Relaxed structures from a DFT study of these cases:
- an O vacancy with added 2 H near the interface of amorphous HfO2 on amorphous In2O3
- an O vacancy near the interface of amorphous HfO2 on amorphous In2O3

They can include metastable forms and reference structures, such as a clean host or a free molecule. Learned potentials proposed many of the starting structures, and made any amorphous part.

A periodic cell (H2Hf40In52O157), relaxed in HSE06:
251
Lattice="11 0 0 0 11 0 0 0 26.2338" pbc="T T T"
Hf 7.729 8.121 0.227
O 9.54 7.167 0.283
O 5.807 9.459 0.289
O 0.02 4.551 0.391
Hf 5.587 5.501 0.354
In 1.817 5.688 0.531
O 3.894 6.453 0.532
In 9.86 0.234 0.637
O 1.062 0.847 0.573
O 7.751 0.846 0.751
O 2.724 3.671 0.996
O 2.766 9.696 1.087
In 5.737 0.347 1.402
In 0.772 2.914 1.434
In 4.263 8.304 1.385
O 3.789 1.28 1.613
O 6.524 7.133 1.631
O 8.661 9.318 1.691
O 9.915 1.967 1.917
In 10.729 8.304 1.895
In 7.951 2.85 2.045
O 5.588 4.611 2.13
O 1.5 7.199 2.051
In 2.112 0.153 2.44
O 6.123 2.022 2.634
In 4.207 3.076 2.701
O 1.003 4.727 2.913
O 8.308 4.719 2.978
O 0.231 10.135 3.051
O 5.652 10.211 3.247
O 1.362 1.945 3.3
In 6.596 5.906 3.438
O 4.196 7.588 3.363
In 7.486 9.212 3.353
In 10.169 5.323 3.635
In 2.356 6.446 3.773
O 10.076 7.429 3.757
In 10.291 1.466 3.946
O 8.255 2.03 4.114
O 3.493 4.517 4.168
O 7.211 7.566 4.462
O 2.665 10.568 4.508
In 6.343 0.968 4.57
O 4.362 2.024 4.652
In 1.586 3.606 4.665
O 10.444 3.424 4.807
In 4.206 9.064 4.854
O 7.893 10.455 4.949
In 0.784 9.575 5.02
O 2.227 8.037 5.279
O 6.423 5.009 5.41
In 8.308 3.568 5.561
O 1.282 5.581 5.572
In 8.972 7.503 5.644
O 10.706 0.456 5.686
O 9.229 5.476 5.675
In 4.799 3.735 5.81
In 3.204 0.881 6.125
O 6.688 2.386 6.23
O 5.078 10.697 6.16
O 1.823 2.535 6.428
O 10.357 8.891 6.454
O 4.627 7.929 6.626
In 8.994 10.539 6.663
In 10.765 4.933 7.011
In 2.61 6.726 6.982
In 6.013 6.345 7.142
O 4.174 5.218 7.214
O 7.589 7.851 7.173
O 9.638 3.106 7.443
In 0.335 1.57 7.531
O 4.208 2.358 7.458
O 1.889 10.905 7.61
In 5.992 1.364 7.871
In 5.719 9.335 7.87
O 1.562 5.009 8.144
O 7.402 10.759 8.063
O 10.066 6.43 8.307
O 10.127 0.09 8.388
In 2.962 3.607 8.546
O 1.664 7.68 8.548
O 7.265 5.14 8.6
In 0.38 9.276 8.585
O 4.711 10.947 8.993
In 8.265 7.161 9.076
O 5.943 7.66 9.103
In 8.698 3.491 9.347
O 1.51 2.157 9.368
In 2.67 0.337 9.586
O 6.61 2.367 9.599
In 0.679 6.062 9.708
O 9.57 8.85 9.687
O 10.444 4.354 9.989
In 8.626 10.785 9.991
O 4.041 4.199 10.171
In 6.029 4.468 10.171
O 1.384 9.961 10.423
O 9.314 1.794 10.618
In 5.608 0.782 10.844
O 6.694 9.987 10.819
In 0.357 2.896 11.093
O 7.919 7.29 11.167
In 5.678 7.985 11.162
O 3.636 1.097 11.305
O 7.818 4.244 11.294
O 3.572 7.426 11.269
O 0.457 7.162 11.439
O 1.655 4.747 11.539
O 5.727 5.88 11.725
In 9.682 8.258 11.807
In 3.642 5.414 11.949
In 1.993 8.592 11.86
O 9.043 10.273 12.058
In 8.277 2.573 12.415
O 6.743 1.164 12.484
O 0.98 1.617 12.74
In 7.664 5.849 12.724
O 10.225 3.676 12.857
In 3.074 2.164 12.991
In 0.214 5.51 12.956
O 4.374 3.709 13.127
O 5.793 8.702 13.171
In 7.194 10.242 13.216
In 10.483 0 13.333
O 0.185 9.059 13.31
O 9.488 6.781 13.378
O 3.069 9.091 13.554
O 9.269 1.572 14.002
O 7.167 3.481 14.134
O 3.967 6.11 14.18
O 1.521 4.021 14.271
O 3.622 1.012 14.592
Hf 0.12 2.673 14.604
O 6.723 6.003 14.563
O 0.771 6.509 14.715
Hf 4.485 8.135 14.723
O 8.718 9.309 14.678
Hf 5.371 4.343 14.792
In 2.229 10.421 14.875
O 6.882 0.374 15.136
O 0.501 0.558 15.132
Hf 10.438 8.064 15.127
Hf 2.401 5.553 15.515
Hf 7.913 2.223 15.58
O 9.653 3.65 15.621
O 6.158 8.427 15.818
O 1.176 8.859 15.792
O 3.564 3.909 15.952
O 3.887 9.784 16.045
Hf 4.9 0.634 16.184
O 5.875 2.634 16.229
O 9.199 6.553 16.241
O 3.291 7.241 16.346
Hf 7.125 6.848 16.419
Hf 8.05 10.107 16.475
O 9.117 0.865 16.587
O 0.871 2.456 16.62
O 5.676 5.375 16.686
O 10.014 9.448 16.906
Hf 9.354 4.755 17.24
Hf 0.069 0.755 17.392
O 8.006 3.256 17.433
O 1.67 5.106 17.354
Hf 2.184 8.47 17.501
O 6.226 10.722 17.459
O 3.607 1.179 17.584
Hf 2.557 3.171 17.646
O 7.805 8.389 17.758
Hf 6.213 3.994 17.976
O 1.489 10.406 17.958
O 0.471 7.484 18.103
O 7.621 5.631 18.218
O 4.407 3.377 18.569
O 10.532 4.44 18.774
Hf 9.802 8.643 18.787
O 8.418 10.398 18.829
O 1.538 1.748 18.98
H 2.653 6.842 19.032
O 10.112 1.517 19.058
Hf 6.51 9.686 19.123
O 3.256 9.055 19.201
Hf 0.999 5.817 19.317
Hf 2.938 0.186 19.378
O 5.798 7.826 19.376
O 2.139 4.059 19.611
H 4.096 5.664 19.753
O 9.045 7.16 19.903
O 4.983 10.838 19.856
Hf 0.247 2.919 20.15
O 6.218 4.399 20.078
Hf 7.148 6.373 20.216
O 10.453 9.851 20.255
Hf 8.939 0.576 20.445
Hf 3.987 7.452 20.377
Hf 4.144 3.743 20.525
O 7.228 1.778 20.648
O 0.507 7.365 20.65
O 3.645 1.724 20.826
O 7.153 10.215 21.067
O 0.237 4.88 21.174
O 1.926 10.728 21.2
O 9.611 2.446 21.345
O 8.421 5.13 21.32
Hf 5.609 0.796 21.525
O 5.497 6.664 21.508
Hf 0.858 9.064 21.695
Hf 7.447 3.481 21.856
Hf 9.888 6.522 21.866
O 2.807 7.946 21.938
O 1.11 2.469 21.984
O 3.193 4.745 21.993
O 7.817 7.57 22.021
O 5.376 2.868 22.146
O 9.322 0.097 22.386
O 10.03 8.501 22.644
O 4.277 10.923 22.734
Hf 2.502 1.065 22.797
Hf 8.038 9.542 22.893
Hf 1.325 4.436 23.01
O 6.455 4.777 23.214
O 0.674 6.437 23.18
Hf 10.247 1.753 23.291
Hf 6.462 6.804 23.378
O 8.226 2.747 23.524
O 6.798 0.299 23.552
Hf 4.436 4.389 23.641
O 6.17 8.825 23.663
O 0.844 0.582 23.809
O 3.007 2.815 23.818
O 1.19 9.014 23.771
O 9.27 6.246 23.931
O 10.773 3.622 23.996
O 4.551 6.429 23.963
Hf 2.628 7.299 23.96
O 2.499 5.218 24.505
Hf 5.041 10.302 24.544
Hf 10.485 7.861 24.688
O 8.591 8.981 24.8
O 3.162 0.439 24.868
O 3.519 8.914 24.881
O 9.389 1.095 25.029
Hf 7.461 1.734 25.115
In 9.435 4.691 25.321
O 6.891 6.553 25.412
O 4.986 3.891 25.53
Hf 1.788 10.097 25.519
O 5.503 1.123 25.606
O 1.293 7.359 25.575
In 3.562 2.237 25.89
O 7.886 3.559 26.192
O 10.893 9.495 26.231

A periodic cell (H2Hf40In52O157, charge +1, net moment 1 μB), relaxed in HSE06:
251
Lattice="11 0 0 0 11 0 0 0 26.2338" pbc="T T T"
O 10.86 9.479 0.022
O 9.501 7.159 0.31
Hf 7.697 8.101 0.255
O 5.764 9.446 0.296
O 10.974 4.519 0.404
Hf 5.531 5.517 0.361
O 3.827 6.456 0.528
O 1.024 0.84 0.564
In 9.808 0.211 0.653
O 7.718 0.82 0.737
In 1.749 5.67 0.66
O 2.694 3.662 0.991
O 2.724 9.719 1.097
In 5.713 0.34 1.407
In 0.742 2.874 1.407
In 4.194 8.306 1.393
O 3.772 1.284 1.611
O 6.476 7.117 1.621
O 8.626 9.319 1.704
O 9.878 1.946 1.919
In 10.706 8.327 1.927
In 7.932 2.865 2.047
O 5.558 4.616 2.127
O 1.5 7.263 2.09
In 2.093 0.164 2.46
O 6.111 2.023 2.624
In 4.192 3.078 2.705
O 8.291 4.747 2.933
O 1.004 4.775 2.883
O 0.201 10.165 3.071
O 1.338 1.965 3.285
O 5.63 10.23 3.265
In 6.58 5.91 3.437
O 4.177 7.608 3.375
In 7.462 9.238 3.377
In 10.147 5.329 3.614
In 2.341 6.481 3.81
O 10.067 7.434 3.765
In 10.266 1.478 3.952
O 8.236 2.072 4.125
O 3.482 4.528 4.167
O 7.204 7.573 4.455
O 2.648 10.595 4.516
In 6.331 0.996 4.579
In 1.577 3.626 4.645
O 4.357 2.039 4.655
O 10.442 3.45 4.785
In 4.193 9.09 4.864
In 0.77 9.607 5.04
O 7.882 10.492 4.955
O 2.215 8.073 5.307
O 6.413 5.021 5.411
In 8.294 3.586 5.59
O 1.288 5.6 5.57
In 8.966 7.514 5.644
O 10.687 0.484 5.697
O 9.218 5.486 5.662
In 4.782 3.754 5.814
In 3.192 0.905 6.135
O 6.676 2.402 6.248
O 5.059 10.714 6.174
O 1.81 2.556 6.414
O 10.34 8.915 6.46
O 4.616 7.947 6.633
In 8.977 10.558 6.676
In 10.767 4.955 6.989
In 2.612 6.756 6.998
In 6.008 6.365 7.142
O 4.169 5.24 7.222
O 7.581 7.869 7.165
O 9.639 3.138 7.45
In 0.327 1.598 7.532
O 4.194 2.379 7.465
O 1.875 10.929 7.623
In 5.98 1.391 7.894
In 5.699 9.362 7.874
O 1.552 5.033 8.144
O 7.387 10.778 8.077
O 10.05 6.439 8.29
O 10.113 0.124 8.394
In 2.959 3.639 8.552
O 7.267 5.158 8.61
O 1.652 7.71 8.557
In 0.381 9.319 8.582
O 4.699 10.976 9.015
In 8.26 7.188 9.067
O 5.946 7.688 9.1
O 1.502 2.189 9.368
In 8.705 3.527 9.361
In 2.663 0.376 9.602
O 6.609 2.386 9.621
In 0.656 6.095 9.688
O 9.569 8.874 9.679
O 10.435 4.397 10.034
In 8.617 10.814 9.993
O 4.044 4.22 10.174
In 6.033 4.483 10.179
O 1.375 9.993 10.429
O 9.318 1.825 10.63
O 6.68 10.012 10.844
In 5.592 0.812 10.87
In 0.361 2.913 11.096
O 7.928 7.317 11.163
In 5.676 8.012 11.154
O 3.62 1.137 11.331
O 7.815 4.262 11.322
O 3.575 7.443 11.266
O 0.463 7.166 11.437
O 1.672 4.738 11.568
O 5.731 5.911 11.718
In 9.691 8.285 11.789
In 1.995 8.608 11.838
In 3.651 5.431 11.945
O 9.041 10.298 12.054
In 8.277 2.587 12.43
O 6.741 1.181 12.505
O 0.978 1.623 12.741
In 7.662 5.889 12.715
O 10.236 3.692 12.885
In 0.224 5.526 12.944
In 3.065 2.223 13.018
O 4.417 3.727 13.126
O 5.81 8.693 13.18
In 7.196 10.251 13.208
In 10.498 0.024 13.31
O 0.18 9.076 13.278
O 9.498 6.804 13.38
O 3.088 9.108 13.532
O 9.274 1.573 14.011
O 7.178 3.453 14.179
O 3.964 6.113 14.175
O 1.576 3.985 14.269
O 3.652 1.034 14.602
Hf 0.124 2.689 14.598
O 6.728 5.991 14.563
O 0.769 6.47 14.745
Hf 4.491 8.123 14.695
O 8.695 9.283 14.67
Hf 5.399 4.322 14.799
In 2.239 10.467 14.799
O 0.517 0.594 15.135
Hf 10.408 8.046 15.093
O 6.892 0.355 15.157
Hf 2.424 5.536 15.514
Hf 7.932 2.194 15.605
O 9.664 3.634 15.651
O 1.155 8.894 15.7
O 6.13 8.399 15.836
O 3.59 3.891 15.956
O 3.824 9.781 16.073
Hf 4.914 0.629 16.204
O 5.892 2.604 16.273
O 9.204 6.52 16.255
O 3.307 7.235 16.326
Hf 7.133 6.832 16.424
Hf 8.065 10.07 16.479
O 9.151 0.817 16.591
O 0.89 2.506 16.636
O 5.705 5.347 16.704
O 10.003 9.315 16.88
Hf 9.366 4.74 17.269
Hf 2.21 8.572 17.345
Hf 0.094 0.814 17.388
O 1.812 5.15 17.428
O 8.036 3.219 17.471
O 6.232 10.699 17.474
O 3.647 1.169 17.634
Hf 2.591 3.169 17.66
O 7.796 8.36 17.763
O 1.49 10.444 17.932
Hf 6.245 3.962 17.997
O 7.632 5.601 18.244
O 0.636 7.5 18.151
H 4.423 6.362 18.402
O 4.415 3.41 18.596
O 10.608 4.465 18.768
H 3.838 6.066 18.798
Hf 9.853 8.614 18.797
O 8.466 10.361 18.817
O 1.556 1.743 18.994
O 10.117 1.533 19.054
Hf 6.544 9.652 19.122
O 3.164 8.929 19.188
Hf 2.92 0.142 19.389
Hf 1.075 5.821 19.363
O 5.83 7.823 19.416
O 2.191 4.036 19.643
O 9.054 7.157 19.91
O 4.947 10.696 19.915
O 6.149 4.418 20.093
Hf 0.253 2.917 20.157
Hf 7.143 6.367 20.229
O 10.468 9.85 20.264
Hf 8.955 0.555 20.436
Hf 3.953 7.591 20.521
O 7.218 1.75 20.625
Hf 4.138 3.57 20.573
O 0.506 7.373 20.676
O 3.654 1.643 20.822
O 7.186 10.194 21.058
O 0.252 4.87 21.171
O 1.918 10.702 21.205
O 9.615 2.423 21.346
O 8.428 5.093 21.301
O 5.415 6.598 21.477
Hf 5.654 0.7 21.568
Hf 0.817 9.064 21.743
Hf 7.44 3.452 21.848
O 3.235 4.706 21.947
Hf 9.885 6.49 21.875
O 1.124 2.446 21.973
O 7.769 7.529 22.015
O 2.787 8.031 22.041
O 5.39 2.784 22.165
O 9.319 0.07 22.384
O 9.989 8.47 22.655
O 4.253 10.888 22.747
Hf 2.496 1.036 22.813
Hf 8.03 9.512 22.9
Hf 1.333 4.411 23.006
O 6.43 4.765 23.176
O 0.674 6.413 23.174
Hf 10.231 1.729 23.296
Hf 6.424 6.785 23.392
O 6.777 0.274 23.515
O 8.219 2.731 23.517
Hf 4.421 4.38 23.645
O 6.13 8.812 23.633
O 0.829 0.549 23.806
O 3.005 2.798 23.798
O 1.124 8.982 23.84
O 9.259 6.216 23.935
O 10.778 3.599 23.985
O 4.525 6.424 23.975
Hf 2.577 7.271 24.043
O 2.507 5.183 24.472
Hf 5.004 10.268 24.566
Hf 10.444 7.835 24.725
O 8.547 8.956 24.809
O 3.14 0.441 24.873
O 3.47 8.908 24.927
O 9.368 1.068 25.023
Hf 7.441 1.721 25.117
In 9.419 4.651 25.307
O 6.858 6.541 25.406
O 4.981 3.885 25.53
Hf 1.741 10.129 25.538
O 5.487 1.1 25.59
O 1.224 7.261 25.613
In 3.561 2.24 25.891
O 7.879 3.519 26.178
